Relaxed structures from a DFT study of interstitial N in HfZrO4 (Pc); polar orthorhombic phase, Hf and Zr in alternate (001) planes

They can include metastable forms, forms that only their symmetry keeps from distorting, and reference structures, such as a clean host or a free molecule. Many lattices were held, and may come from another functional. Learned potentials proposed many of the starting structures, and made any amorphous part.

A supercell with the defect (24 Hf, 1 N, 96 O and 24 Zr atoms, charge +3), relaxed in r2SCAN:
145
Lattice="-5.2731 -10.1022 5.0861 -5.25 5.0511 -10.1482 5.2808 -5.0511 -10.1641" pbc="T T T"
Zr -0.113 -1.264 -17.707
O -1.388 -4.87 -16.468
O -1.406 0.14 -16.439
O -0.703 -2.219 -15.897
Hf -4.994 -9.08 -15.164
Hf -2.431 -6.251 -15.223
Hf 0.204 -3.903 -15.215
Hf -2.435 -1.197 -15.181
O -3.807 -5.229 -13.961
O -3.815 -0.181 -13.961
O -1.186 0.196 -13.954
O -1.17 -4.863 -13.941
O -4.584 -7.936 -13.413
O -1.922 -7.204 -13.397
O -4.524 -2.867 -13.422
O 0.779 -2.885 -13.375
O -1.892 -2.171 -13.392
Zr 2.555 -3.926 -12.796
Zr -2.766 -8.904 -12.679
Zr -5.324 -6.188 -12.676
Zr -0.118 -6.223 -12.667
Zr -2.749 -3.865 -12.68
Zr -0.137 -1.183 -12.714
Zr -2.755 1.186 -12.683
O -4.036 -10.279 -11.398
O -1.405 -9.898 -11.418
O -4.032 -5.233 -11.409
O 1.269 -5.081 -11.398
O -1.403 -4.858 -11.383
O 3.917 -4.864 -11.432
O -4.015 -0.203 -11.405
O -1.385 0.172 -11.398
O -6.055 -7.303 -11.03
O -3.369 -7.888 -10.869
O -0.71 -7.217 -10.857
O -3.308 -2.862 -10.858
O -5.992 -2.206 -10.888
O -0.568 -2.199 -10.855
O -3.328 2.178 -10.868
O 2.357 -2.74 -10.733
Hf -2.457 -11.27 -10.155
Hf -5.109 -8.923 -10.171
Hf 0.192 -8.9 -10.181
Hf -2.458 -6.222 -10.155
Hf -5.057 1.158 -10.152
Hf 2.865 -6.247 -10.143
Hf 0.123 -3.92 -10.071
Hf -5.073 -3.848 -10.142
Hf -2.422 -1.176 -10.142
O -3.844 -10.284 -8.891
O -1.214 -9.884 -8.936
O 1.443 -5.27 -8.874
O -3.827 -5.228 -8.894
O -6.469 -4.853 -8.912
O -1.192 -4.879 -8.871
O -3.802 -0.207 -8.887
O -6.451 0.172 -8.879
O -1.179 0.173 -8.872
O 4.106 -4.987 -8.808
O -4.567 -7.894 -8.389
O 3.336 -7.28 -8.353
O -7.178 -7.23 -8.39
O -1.892 -2.203 -8.36
O -1.905 -12.242 -8.292
O 0.692 -7.963 -8.335
O -1.932 -7.195 -8.345
O -4.563 -2.88 -8.346
O 0.756 -2.883 -8.349
O -7.203 -2.164 -8.338
O -4.551 2.141 -8.339
Zr -0.115 -11.206 -7.725
Zr -2.818 -8.859 -7.688
Zr 2.503 -8.946 -7.614
Zr -0.15 -6.279 -7.592
Zr -5.422 -6.193 -7.635
Zr -8.05 -3.85 -7.598
Zr -2.785 -3.871 -7.599
Zr -5.407 -1.19 -7.596
Zr -0.142 -1.199 -7.589
Zr -2.766 1.176 -7.608
Zr 2.445 -3.994 -7.529
O -1.339 -9.786 -6.415
O 1.213 -10.335 -6.33
O -4.058 -10.235 -6.347
O -9.261 -5.298 -6.315
O -4.033 -5.261 -6.328
O 1.234 -5.252 -6.325
O -6.661 -4.855 -6.339
O -1.403 -4.861 -6.329
O -4.037 -0.191 -6.323
O -1.402 0.182 -6.325
O 1.888 -2.84 -5.855
O -3.322 -7.959 -5.751
O 1.928 -7.915 -5.805
O -5.986 -7.235 -5.826
O -0.699 -7.211 -5.758
O -8.666 -2.879 -5.755
O -3.37 -2.859 -5.807
O -6.009 -2.21 -5.786
O -0.73 -2.205 -5.799
O -3.356 2.195 -5.778
O -0.746 -12.148 -5.554
Hf -2.525 -10.78 -5.115
Hf 0.236 -8.886 -5.084
Hf -7.699 -6.236 -5.076
Hf -2.461 -6.216 -5.069
Hf -5.09 -3.885 -5.069
Hf 0.162 -3.88 -5.068
Hf -2.458 -1.198 -5.096
Hf -5.147 -8.864 -5.041
N -1.702 -13.001 -4.916
O -1.208 -9.864 -3.809
O -9.086 -5.255 -3.79
O -3.835 -5.221 -3.809
O -6.476 -4.857 -3.809
O -1.205 -4.85 -3.81
O -3.83 -0.216 -3.812
O -1.213 0.193 -3.822
O -1.964 -12.376 -3.658
O -3.843 -10.202 -3.749
O -4.576 -7.885 -3.252
O -7.186 -7.237 -3.278
O -4.576 -2.868 -3.263
O 0.715 -2.88 -3.289
O -1.925 -2.163 -3.278
O -1.938 -7.186 -3.249
Zr -5.427 -6.2 -2.519
Zr -0.141 -6.215 -2.544
Zr -2.784 -3.857 -2.542
Zr -0.138 -1.204 -2.547
Zr -2.792 -8.819 -2.447
O -1.41 -9.941 -1.278
O -1.395 -4.844 -1.253
O -4.052 -10.274 -1.228
O -4.031 -5.215 -1.248
O -3.374 -7.885 -0.672
O -5.999 -7.225 -0.685
O -3.38 -2.801 -0.737
O -0.714 -2.202 -0.717
Hf -2.48 -11.263 -0.002
Hf -5.108 -8.916 0.016
Hf -2.434 -6.198 0
O -3.851 -10.272 1.279
O -3.856 -5.243 1.254
O -4.606 -7.92 1.855
